Relaxed structures from a DFT study of an O vacancy near the interface of amorphous Al2O3 on amorphous In3GaZn2O8

They can include metastable forms and reference structures, such as a clean host or a free molecule. Learned potentials proposed many of the starting structures, and made any amorphous part.

A reaction's end (Al52Ga10HIn30O157Zn20, charge +1), relaxed in r2SCAN:
270
Lattice="11 0 0 0 11 0 0 0 26.1985" pbc="T T T"
O 7.537 9.472 0.248
O 0.334 10.063 0.209
In 8.243 3.517 0.393
In 2.549 3.739 0.642
O 5.546 7.156 0.634
Zn 6.938 0.236 0.811
Zn 3.599 0.329 0.771
O 9.22 5.176 1.028
Ga 5.729 5.264 1.051
In 3.47 7.447 1.101
In 9.397 9.112 1.071
O 5.971 3.189 1.158
O 1.319 7.726 1.167
O 3.849 5.212 1.419
In 0.085 6.026 1.42
Zn 0.047 2.42 1.623
O 9.18 2.234 1.704
O 3.272 9.667 1.737
O 3.294 2.031 1.911
Zn 1.336 9.712 1.954
O 1.039 3.968 2.286
O 5.847 0.106 2.433
O 9.439 7.493 2.401
O 0.859 0.78 2.558
O 8.849 10.524 2.56
Zn 8.447 5.735 2.723
In 5.324 2.118 2.795
O 6.514 5.62 2.768
O 3.947 7.254 3.171
Zn 4.107 5.177 3.408
Ga 10.317 0.093 3.505
Ga 2.332 1.533 3.455
Zn 8.871 2.744 3.516
O 0.56 6.502 3.625
O 0.235 9.435 3.627
In 4.286 9.458 3.559
O 7.163 1.98 3.925
O 9.439 4.512 4.032
Ga 10.19 7.734 4.102
In 7.263 10.698 4.123
O 4.691 3.519 4.224
O 6.144 8.927 4.233
O 3.549 0.374 4.267
In 0.636 4.428 4.336
Zn 2.309 7.114 4.272
O 10.054 1.522 4.59
In 6.378 6.883 4.566
O 2.638 5.283 4.824
O 1.777 2.566 4.881
O 8.523 7.12 4.992
O 2.937 8.712 5.205
Zn 1.167 9.476 5.362
O 8.863 10.175 5.527
In 6.335 2.88 5.618
O 6.836 4.994 5.686
O 10.83 8.091 5.895
Zn 4.314 0.502 6.027
O 6.354 0.502 5.963
In 3.189 3.851 6.131
In 8.943 5.015 6.065
O 5.141 6.93 6.287
In 9.149 1.059 6.436
O 0.094 4.812 6.363
Zn 1.208 1.543 6.483
O 4.556 2.361 6.633
O 8.155 2.966 6.751
In 8.853 8.41 6.777
O 1.255 10.627 6.854
Zn 0.365 6.568 7.073
In 3.853 8.277 7.098
Zn 5.864 5.478 7.322
O 10.659 1.839 7.536
O 4.287 10.323 7.612
O 2.147 2.829 7.696
O 9.341 6.458 7.662
O 1.744 7.778 7.878
O 7.135 8.755 7.878
O 4.155 4.705 8.044
In 6.409 10.777 7.974
Ga 0.923 9.495 8.226
O 8.327 0.566 8.333
In 4.01 2.539 8.699
In 7.773 2.784 8.848
O 10.162 9.225 8.842
In 0.404 3.103 8.937
O 6.835 4.82 8.919
O 5.943 1.706 8.971
O 4.321 8.037 9.202
Zn 8.638 5.611 9.269
O 9.49 3.857 9.643
In 6.49 8.118 9.74
Zn 2.22 7.544 9.813
O 1.809 9.685 9.857
In 3.955 10.139 9.877
O 3.234 1.112 10.023
In 4.688 5.249 9.994
In 9.256 -0.001 10.068
O 6.087 10.155 10.156
O 10.809 1.363 10.368
O 1.722 3.76 10.407
O 8.445 7.25 10.383
Ga 10.115 8.076 10.372
O 0.475 6.921 10.611
Zn 1.475 0.468 10.671
O 4.602 3.301 10.729
O 8.005 1.686 10.844
Zn 5.979 1.627 10.95
O 3.134 6.354 11.046
O 5.929 6.511 11.066
Ga 2.95 2.801 11.549
In 9.614 2.679 11.643
O 9.81 9.531 11.559
In 1.373 5.356 11.852
O 3.815 9.577 12.023
H 6.854 4.471 12.246
Zn 7.683 6.813 12.172
O 2.033 1.351 12.321
In 4.458 7.491 12.279
O 10.639 4.169 12.472
O 5.468 1.232 12.723
O 7.652 4.809 12.669
O 6.306 8.451 12.711
O 2.86 4.131 12.834
Zn 5.623 10.337 12.813
O 10.026 1.383 13.355
Ga 9.942 9.024 13.357
O 8.758 7.586 13.597
Ga 0.856 1.437 13.696
O 0.656 8.447 13.738
In 2.519 9.516 13.667
O 0.939 5.726 13.99
O 3.411 7.584 14
Ga 5.643 2.375 14.202
Al 10.982 4.306 14.181
Zn 3.947 4.145 14.367
Al 7.861 4.325 14.386
O 7.557 2.611 14.511
In 7.131 8.479 14.642
O 1.377 10.967 14.62
O 0.925 2.937 14.74
O 6.363 10.38 14.687
Al 0.801 7.141 14.942
O 9.39 9.95 14.893
O 9.479 4.702 15.023
In 9.026 1.133 15.214
O 7.223 5.656 15.395
O 3.103 9.397 15.749
O 4.05 5.718 15.823
Al 3.657 7.629 15.842
O 10.301 7.3 15.896
O 5.23 1.555 15.953
O 5.618 7.654 15.966
Al 8.904 6.199 16.082
O 1.96 6.898 16.217
Al 6.115 0.061 16.269
O 2.974 3.505 16.317
Al 1.858 10.527 16.322
Al 5.713 5.826 16.431
Al 9.811 8.972 16.352
Al 1.199 2.665 16.523
O 10.332 2.123 16.635
O 8.146 8.203 16.64
Al 2.397 5.198 16.672
O 7.805 0.379 16.795
O 2.012 1.158 16.917
Al 4.506 2.831 16.984
O 0.621 4.339 17.044
O 0.311 9.744 16.968
O 5.7 4.155 17.233
Al 9.766 3.617 17.429
O 5.527 9.823 17.393
O 8.857 5.186 17.543
Al 6.524 8.233 17.517
O 8.02 2.892 17.829
O 3.871 7.746 17.87
O 6.571 6.382 17.998
Al 7.233 4.454 18.133
O 2.602 10.269 18.228
Al 4.098 9.408 18.342
Al 7.888 1.235 18.354
O 2.549 5.316 18.435
O 4.169 2.029 18.491
Al 0.84 9.636 18.704
Al 2.506 1.147 18.753
O 1.395 2.602 18.824
Al 2.707 6.973 18.952
Al 1.109 4.401 19.09
O 6.445 0.618 19.176
O 10.159 3.507 19.205
O 1.323 8.011 19.172
O 6.826 8.55 19.254
O 10.141 9.11 19.274
O 9.315 0.892 19.358
O 0.022 5.768 19.452
O 0.788 0.236 19.571
Al 10.86 1.877 19.568
Al 7.194 6.814 19.724
O 7.478 4.76 19.888
Al 10.651 7.453 19.919
Al 5.046 1.562 19.995
Al 9.415 5.056 19.979
O 8.907 6.827 20.048
O 4.518 9.383 20.139
Al 6.358 10.014 20.299
Al 9.458 10.368 20.272
O 3.312 0.905 20.444
O 3.413 6.801 20.557
O 1.822 4.336 20.906
O 5.908 6.414 20.895
O 5.888 2.856 20.978
O 7.95 10.236 21.079
O 0.409 1.924 21.298
Al 6.105 4.656 21.337
Al 4.803 7.791 21.307
O 5.543 0.386 21.4
Al 0.939 0.212 21.484
O 2.049 9.83 21.549
Al 3.767 10.492 21.5
O 0.126 7.445 21.634
O 9.817 4.651 21.652
Al 2.923 5.521 21.656
O 10.393 10.421 21.744
O 6.145 8.811 21.972
Al 1.354 3.118 22.097
O 4.338 4.593 22.218
Al 6.48 1.699 22.311
Al 1.673 8.171 22.398
Al 0.089 5.773 22.546
O 3.603 8.295 22.59
O 8.144 2.291 22.694
Al 7.532 9.588 22.666
O 7.157 4.859 22.839
O 1.867 6.325 22.818
O 2.74 2.425 23.013
Al 8.788 4.085 22.981
O 0.627 4.067 23.345
O 3.955 10.92 23.31
O 0.996 0.426 23.442
Al 10.421 10.002 23.44
Al 4.116 3.413 23.523
O 8.949 8.903 23.482
O 7.008 0.09 23.583
O 5.56 2.396 23.696
O 9.801 5.893 23.794
Al 2.629 0.873 23.892
O 0.714 8.812 23.869
O 4.964 6.432 24.096
Al 6.514 5.761 24.244
Al 4.103 7.903 24.219
Al 8.504 1.486 24.264
Al 9.21 7.382 24.432
Al 5.385 10.795 24.361
O 9.807 0.32 24.578
O 9.316 3.357 24.605
O 5.346 9.092 24.828
O 7.514 7.112 24.853
Al 0.042 3.857 24.969
O 3.979 3.388 25.306
Al 0.506 0.608 25.368
O 2.778 8.04 25.354
O 2.324 0.622 25.569
Al 5.657 2.582 25.599
O 6.561 4.6 25.582
Al 0.986 8.403 25.629
O 7.432 1.782 25.662
O 5.164 0.759 25.84
O 10.232 7.764 25.812
Al 6.51 8.207 25.837
O 0.438 2.336 25.863
O 0.991 4.955 25.98

A reaction's end (Al52Ga10HIn30O157Zn20, charge +1), relaxed in r2SCAN:
270
Lattice="11 0 0 0 11 0 0 0 26.1985" pbc="T T T"
O 7.54 9.482 0.247
O 0.34 10.074 0.206
In 8.232 3.526 0.41
In 2.554 3.753 0.646
O 5.538 7.164 0.608
Zn 6.94 0.245 0.818
Zn 3.598 0.346 0.777
O 9.224 5.191 1.01
Ga 5.729 5.278 1.048
In 3.468 7.465 1.101
In 9.396 9.118 1.085
O 5.979 3.2 1.154
O 1.32 7.737 1.157
O 3.852 5.225 1.417
In 0.091 6.034 1.429
Zn 0.048 2.433 1.63
O 9.18 2.246 1.714
O 3.274 9.681 1.739
O 3.295 2.047 1.911
Zn 1.338 9.722 1.957
O 1.036 3.99 2.277
O 5.851 0.124 2.433
O 9.448 7.5 2.411
O 0.863 0.798 2.561
O 8.853 10.533 2.569
Zn 8.454 5.744 2.714
In 5.331 2.132 2.799
O 6.521 5.643 2.758
O 3.944 7.271 3.167
Zn 4.12 5.196 3.414
Ga 10.325 0.105 3.509
Ga 2.339 1.549 3.465
Zn 8.874 2.747 3.534
O 0.572 6.523 3.628
O 0.242 9.449 3.63
In 4.286 9.47 3.57
O 7.165 1.985 3.941
O 9.441 4.524 4.018
Ga 10.195 7.748 4.12
In 7.263 10.713 4.143
O 4.706 3.537 4.214
O 6.154 8.936 4.211
O 3.555 0.39 4.275
In 0.647 4.447 4.328
Zn 2.32 7.134 4.291
O 10.054 1.522 4.605
In 6.399 6.9 4.572
O 2.654 5.302 4.828
O 1.776 2.589 4.88
O 8.533 7.141 5.01
O 2.958 8.727 5.223
Zn 1.185 9.491 5.365
In 6.328 2.896 5.628
O 8.85 10.178 5.556
O 6.841 5.013 5.694
O 10.841 8.116 5.906
Zn 4.311 0.526 6.046
O 6.345 0.503 5.984
In 8.954 5.029 6.054
In 3.172 3.89 6.167
O 0.101 4.844 6.333
O 5.166 6.968 6.294
In 9.156 1.06 6.46
Zn 1.199 1.575 6.493
O 4.541 2.394 6.631
O 8.157 2.976 6.747
In 8.858 8.43 6.824
O 1.249 10.652 6.851
Zn 0.391 6.585 7.065
In 3.882 8.293 7.135
Zn 5.851 5.5 7.327
O 10.656 1.861 7.559
O 4.283 10.343 7.631
O 2.134 2.85 7.704
O 9.366 6.469 7.652
O 1.778 7.788 7.88
O 7.171 8.763 8.001
In 6.413 10.781 8.006
O 4.167 4.742 8.089
Ga 0.937 9.502 8.217
O 8.338 0.571 8.357
In 3.994 2.581 8.711
In 7.763 2.78 8.838
O 10.178 9.219 8.829
O 5.929 1.727 8.946
O 6.83 4.84 8.929
In 0.4 3.054 9.024
Zn 8.64 5.614 9.222
O 4.355 8.077 9.262
O 9.469 3.869 9.642
Zn 2.297 7.534 9.812
O 1.804 9.71 9.848
In 6.552 8.191 9.919
In 3.942 10.18 9.881
In 9.255 0.046 10.123
O 3.202 1.152 10.05
In 4.832 5.228 10.06
O 6.068 10.227 10.196
Ga 10.165 8.059 10.337
O 10.78 1.41 10.446
O 1.807 3.735 10.379
O 8.511 7.199 10.411
O 0.547 6.93 10.616
Zn 1.428 0.465 10.679
O 4.625 3.283 10.732
O 7.97 1.678 10.844
Zn 5.983 1.728 10.971
O 3.221 6.337 11.057
O 6.018 6.522 11.188
Ga 2.973 2.718 11.545
O 9.787 9.489 11.547
In 9.391 2.894 11.693
In 1.469 5.321 11.82
O 3.746 9.603 12.009
Zn 7.879 6.337 12.079
In 4.468 7.546 12.288
O 2.026 1.278 12.356
O 10.818 4.095 12.436
O 7.931 4.461 12.535
O 5.376 1.306 12.734
O 6.248 8.633 12.671
O 2.88 4.054 12.829
Zn 5.56 10.441 12.77
Ga 9.901 8.885 13.3
O 9.94 1.475 13.375
O 8.661 7.446 13.58
In 2.462 9.577 13.629
Ga 0.778 1.449 13.658
O 0.638 8.419 13.674
O 1.026 5.694 14.007
O 3.355 7.607 13.985
Al 0.04 4.295 14.149
Al 7.972 4.145 14.224
Ga 5.617 2.376 14.252
Zn 3.926 4.099 14.372
H 6.738 6.113 14.519
In 7.166 8.641 14.54
O 7.521 2.53 14.629
O 1.262 10.963 14.624
O 6.378 10.5 14.685
O 0.923 2.912 14.755
O 9.32 9.852 14.825
Al 0.878 7.145 14.887
O 9.492 4.718 14.95
In 9.015 1.077 15.222
O 7.1 5.534 15.206
O 3.079 9.422 15.717
O 3.998 5.721 15.815
O 10.363 7.296 15.828
Al 3.634 7.649 15.807
O 5.656 7.6 15.882
O 5.203 1.546 16.016
Al 8.976 6.218 15.975
O 1.953 6.93 16.236
Al 6.12 0.078 16.3
O 2.939 3.508 16.343
Al 9.825 8.937 16.304
Al 1.824 10.536 16.301
Al 1.177 2.654 16.53
Al 5.592 5.812 16.521
O 10.313 2.107 16.644
O 8.173 8.095 16.563
Al 2.345 5.205 16.656
O 7.832 0.314 16.828
O 1.999 1.15 16.927
Al 4.459 2.822 17.006
O 0.586 4.342 17.037
O 0.282 9.744 16.958
O 5.666 4.152 17.254
O 5.53 9.776 17.343
Al 9.736 3.604 17.412
O 8.766 5.151 17.38
Al 6.55 8.209 17.458
O 7.993 2.861 17.84
O 3.888 7.729 17.837
O 6.551 6.373 17.969
Al 7.219 4.42 18.124
O 2.599 10.248 18.221
Al 4.105 9.395 18.318
Al 7.882 1.208 18.367
O 2.528 5.319 18.42
O 4.133 2.038 18.523
Al 0.835 9.631 18.695
Al 2.48 1.133 18.764
O 1.369 2.607 18.815
Al 2.707 6.974 18.929
O 6.414 0.593 19.15
Al 1.093 4.405 19.078
O 10.12 3.515 19.191
O 1.316 8 19.151
O 6.843 8.54 19.204
O 10.143 9.107 19.28
O 9.306 0.89 19.374
O 10.993 5.763 19.426
O 0.785 0.241 19.554
Al 10.84 1.884 19.563
Al 7.189 6.811 19.704
O 7.484 4.761 19.862
Al 10.647 7.448 19.91
Al 5.027 1.546 20.005
Al 9.407 5.049 20.006
O 8.899 6.821 20.036
O 4.521 9.366 20.115
Al 6.354 9.992 20.28
Al 9.457 10.362 20.276
O 3.289 0.883 20.459
O 3.407 6.799 20.539
O 1.802 4.346 20.899
O 5.898 6.399 20.862
O 5.894 2.843 20.972
O 7.942 10.231 21.064
O 0.403 1.93 21.288
Al 6.092 4.646 21.334
Al 4.801 7.777 21.294
O 5.537 0.37 21.389
Al 0.944 0.217 21.476
O 2.031 9.815 21.53
Al 3.758 10.46 21.504
Al 2.916 5.521 21.643
O 0.125 7.43 21.623
O 9.819 4.645 21.664
O 10.393 10.431 21.741
O 6.156 8.79 21.938
Al 1.344 3.123 22.095
O 4.332 4.587 22.198
Al 6.481 1.68 22.316
Al 1.664 8.173 22.391
Al 0.093 5.775 22.557
O 3.609 8.318 22.57
O 8.142 2.297 22.696
Al 7.522 9.589 22.657
O 7.151 4.867 22.828
O 1.876 6.334 22.814
O 2.735 2.435 23.006
Al 8.778 4.09 22.987
O 0.63 4.076 23.349
O 3.948 10.921 23.306
O 1.001 0.429 23.429
Al 10.419 10.014 23.438
Al 4.113 3.417 23.519
O 8.945 8.916 23.474
O 6.99 0.093 23.562
O 5.555 2.398 23.689
O 9.799 5.905 23.794
Al 2.628 0.883 23.887
O 0.707 8.814 23.861
O 4.962 6.444 24.049
Al 6.509 5.773 24.235
Al 4.103 7.915 24.205
Al 8.527 1.52 24.273
Al 9.207 7.396 24.431
Al 5.379 10.806 24.36
O 9.813 0.335 24.574
O 9.316 3.364 24.604
O 7.51 7.124 24.842
O 5.352 9.098 24.811
Al 0.042 3.868 24.977
O 3.98 3.399 25.301
O 2.78 8.053 25.342
Al 0.51 0.618 25.374
O 2.327 0.639 25.564
Al 5.658 2.592 25.595
O 6.556 4.611 25.571
Al 0.985 8.414 25.626
O 7.434 1.791 25.657
O 5.163 0.769 25.837
O 10.225 7.785 25.81
Al 6.512 8.221 25.832
O 0.433 2.345 25.866
O 0.996 4.969 25.976

A reaction's end (Al52Ga10HIn30O157Zn20, charge +1), relaxed in r2SCAN:
270
Lattice="11 0 0 0 11 0 0 0 26.1985" pbc="T T T"
O 7.539 9.478 0.245
O 0.331 10.066 0.209
In 8.224 3.524 0.42
O 5.529 7.16 0.614
In 2.551 3.742 0.651
Zn 6.955 0.246 0.82
Zn 3.608 0.331 0.782
O 9.223 5.185 1.011
Ga 5.723 5.274 1.051
In 3.458 7.452 1.106
In 9.394 9.108 1.083
O 5.978 3.195 1.157
O 1.311 7.731 1.162
O 3.848 5.217 1.418
In 0.09 6.025 1.436
Zn 0.043 2.419 1.636
O 9.176 2.235 1.71
O 3.272 9.668 1.74
O 3.294 2.035 1.909
Zn 1.336 9.717 1.957
O 1.034 3.975 2.278
O 5.849 0.113 2.425
O 9.446 7.491 2.409
O 0.86 0.782 2.558
O 8.848 10.527 2.56
Zn 8.452 5.737 2.717
In 5.327 2.12 2.797
O 6.521 5.636 2.757
O 3.937 7.256 3.168
Zn 4.115 5.188 3.416
Ga 10.318 0.09 3.507
Ga 2.337 1.532 3.459
Zn 8.87 2.736 3.531
O 0.567 6.507 3.626
O 0.236 9.435 3.626
In 4.282 9.452 3.57
O 7.162 1.973 3.934
O 9.438 4.512 4.016
Ga 10.192 7.734 4.118
In 7.26 10.696 4.133
O 4.704 3.529 4.209
O 6.152 8.919 4.205
O 3.556 0.375 4.268
In 0.642 4.429 4.328
Zn 2.313 7.119 4.294
O 10.051 1.511 4.596
In 6.4 6.886 4.576
O 2.646 5.287 4.827
O 1.773 2.571 4.87
O 8.535 7.125 5.005
O 2.954 8.715 5.217
Zn 1.182 9.478 5.357
O 8.857 10.159 5.537
In 6.328 2.886 5.619
O 6.841 5 5.691
O 10.847 8.094 5.901
Zn 4.314 0.507 6.039
O 6.348 0.482 5.972
In 8.952 5.013 6.056
In 3.167 3.869 6.157
O 0.099 4.819 6.334
O 5.148 6.939 6.283
In 9.146 1.041 6.445
Zn 1.196 1.55 6.48
O 4.544 2.376 6.615
O 8.154 2.958 6.736
In 8.871 8.415 6.82
O 1.257 10.63 6.846
Zn 0.39 6.56 7.065
In 3.878 8.274 7.127
Zn 5.844 5.48 7.323
O 10.648 1.843 7.536
O 9.365 6.45 7.649
O 4.285 10.323 7.623
O 2.134 2.817 7.683
O 1.784 7.757 7.867
O 7.157 8.729 7.958
In 6.418 10.752 7.989
O 4.166 4.716 8.09
Ga 0.944 9.468 8.201
O 8.339 0.541 8.342
In 3.993 2.556 8.69
In 7.76 2.764 8.825
O 10.184 9.194 8.805
O 5.926 1.696 8.924
O 6.832 4.816 8.915
In 0.382 3.034 9.002
Zn 8.637 5.606 9.229
O 4.344 8.057 9.256
O 9.461 3.86 9.634
Zn 2.317 7.51 9.803
O 1.821 9.673 9.831
In 6.562 8.151 9.877
In 3.954 10.159 9.877
O 3.189 1.127 10.032
In 9.274 0.051 10.109
In 4.839 5.18 10.065
O 6.079 10.186 10.175
O 1.819 3.723 10.312
Ga 10.177 8.055 10.333
O 10.798 1.404 10.42
O 8.52 7.205 10.401
Zn 1.406 0.412 10.645
O 0.558 6.913 10.59
O 4.625 3.233 10.726
O 7.976 1.672 10.812
Zn 5.983 1.67 10.938
O 3.232 6.314 11.079
O 6.025 6.497 11.146
Ga 2.938 2.659 11.475
O 9.88 9.517 11.525
In 9.323 2.93 11.711
In 1.457 5.29 11.763
O 3.772 9.574 12.012
Zn 7.883 6.38 12.112
O 2.027 1.197 12.335
In 4.496 7.54 12.257
O 10.852 4.036 12.396
O 7.963 4.495 12.546
O 5.507 1.191 12.709
O 6.306 8.547 12.656
O 2.812 3.969 12.77
Zn 5.679 10.35 12.781
O 9.924 1.479 13.347
Ga 9.97 8.943 13.295
O 8.779 7.505 13.512
Ga 0.757 1.451 13.606
In 2.484 9.645 13.611
O 0.716 8.438 13.707
O 1.016 5.702 13.952
Al 0.062 4.275 14.101
O 3.515 7.639 14.063
Ga 5.67 2.284 14.219
Zn 3.899 3.821 14.258
Al 7.948 4.258 14.265
In 7.183 8.463 14.545
O 7.535 2.586 14.61
H 4.056 6.234 14.575
O 1.242 10.997 14.622
O 0.949 2.899 14.728
O 6.398 10.357 14.721
O 9.399 9.89 14.821
Al 0.902 7.123 14.881
O 9.563 4.645 14.967
In 9.003 1.092 15.198
O 4.368 5.531 15.209
O 7.319 5.663 15.243
O 3.05 9.517 15.711
O 10.391 7.272 15.859
Al 3.682 7.872 15.912
O 5.239 1.513 16.03
Al 8.996 6.129 15.962
O 5.583 7.634 15.954
O 2.143 6.802 16.126
Al 5.816 5.817 16.238
Al 6.141 0.035 16.298
O 2.973 3.592 16.326
Al 9.826 8.941 16.292
Al 1.777 10.594 16.3
Al 1.132 2.638 16.494
O 8.162 8.194 16.571
O 10.315 2.096 16.652
Al 2.163 5.128 16.735
O 7.838 0.341 16.822
O 2.021 1.198 16.924
Al 4.503 2.854 16.961
O 0.558 4.323 17.011
O 0.288 9.75 16.97
O 5.683 4.216 17.13
Al 9.719 3.588 17.427
O 5.51 9.784 17.381
O 8.846 5.168 17.457
Al 6.558 8.218 17.482
O 7.976 2.894 17.841
O 3.815 7.794 17.846
O 6.593 6.381 17.93
Al 7.212 4.489 18.082
O 2.594 10.296 18.238
Al 7.876 1.232 18.359
O 2.482 5.33 18.448
Al 4.097 9.443 18.38
O 4.163 2.107 18.507
Al 0.83 9.653 18.711
Al 2.513 1.183 18.759
O 1.379 2.62 18.85
Al 2.692 6.985 18.957
O 1.302 8.011 19.143
O 6.419 0.603 19.156
O 10.139 3.514 19.205
Al 1.085 4.391 19.191
O 6.821 8.542 19.229
O 10.14 9.122 19.295
O 9.295 0.909 19.38
O 0 5.77 19.456
O 0.769 0.249 19.58
Al 10.841 1.881 19.582
Al 7.182 6.806 19.693
O 7.466 4.779 19.847
Al 10.632 7.462 19.921
Al 5.05 1.577 19.991
Al 9.391 5.06 19.986
O 8.893 6.832 20.039
O 4.514 9.381 20.149
Al 6.356 10.006 20.295
Al 9.454 10.38 20.283
O 3.321 0.914 20.433
O 3.403 6.803 20.552
O 1.807 4.346 20.941
O 5.892 6.411 20.865
O 5.905 2.858 20.978
O 7.942 10.235 21.075
O 0.4 1.938 21.31
Al 6.099 4.658 21.331
Al 4.802 7.787 21.316
O 5.543 0.389 21.392
Al 0.928 0.222 21.501
O 2.044 9.843 21.542
Al 3.767 10.507 21.504
O 0.125 7.449 21.629
O 9.813 4.656 21.651
Al 2.92 5.535 21.677
O 10.381 10.436 21.759
O 6.148 8.803 21.961
Al 1.34 3.119 22.131
O 4.333 4.591 22.209
Al 6.489 1.693 22.322
Al 1.666 8.187 22.405
Al 0.08 5.784 22.553
O 3.595 8.303 22.587
O 8.148 2.307 22.703
Al 7.521 9.595 22.667
O 7.151 4.876 22.83
O 1.859 6.339 22.829
O 2.737 2.435 23.022
Al 8.787 4.113 22.995
O 3.952 10.93 23.309
O 1.001 0.441 23.442
O 0.611 4.082 23.363
Al 4.119 3.419 23.527
O 8.938 8.912 23.485
Al 10.405 10.011 23.453
O 6.99 0.097 23.568
O 5.56 2.404 23.694
O 9.771 5.901 23.781
Al 2.631 0.882 23.904
O 0.707 8.826 23.868
O 4.954 6.441 24.057
Al 6.503 5.771 24.24
Al 4.098 7.912 24.22
Al 8.534 1.535 24.28
Al 9.193 7.39 24.436
Al 5.383 10.805 24.364
O 9.81 0.337 24.583
O 9.314 3.367 24.616
O 5.343 9.099 24.822
O 7.499 7.121 24.851
Al 0.039 3.862 24.993
O 3.979 3.394 25.307
O 2.771 8.046 25.35
Al 0.51 0.611 25.381
O 2.326 0.622 25.576
Al 5.658 2.589 25.6
O 6.55 4.608 25.575
Al 0.979 8.408 25.632
O 7.434 1.79 25.661
O 5.162 0.769 25.838
O 10.223 7.773 25.805
Al 6.504 8.221 25.841
O 0.439 2.339 25.871
O 0.996 4.966 25.983
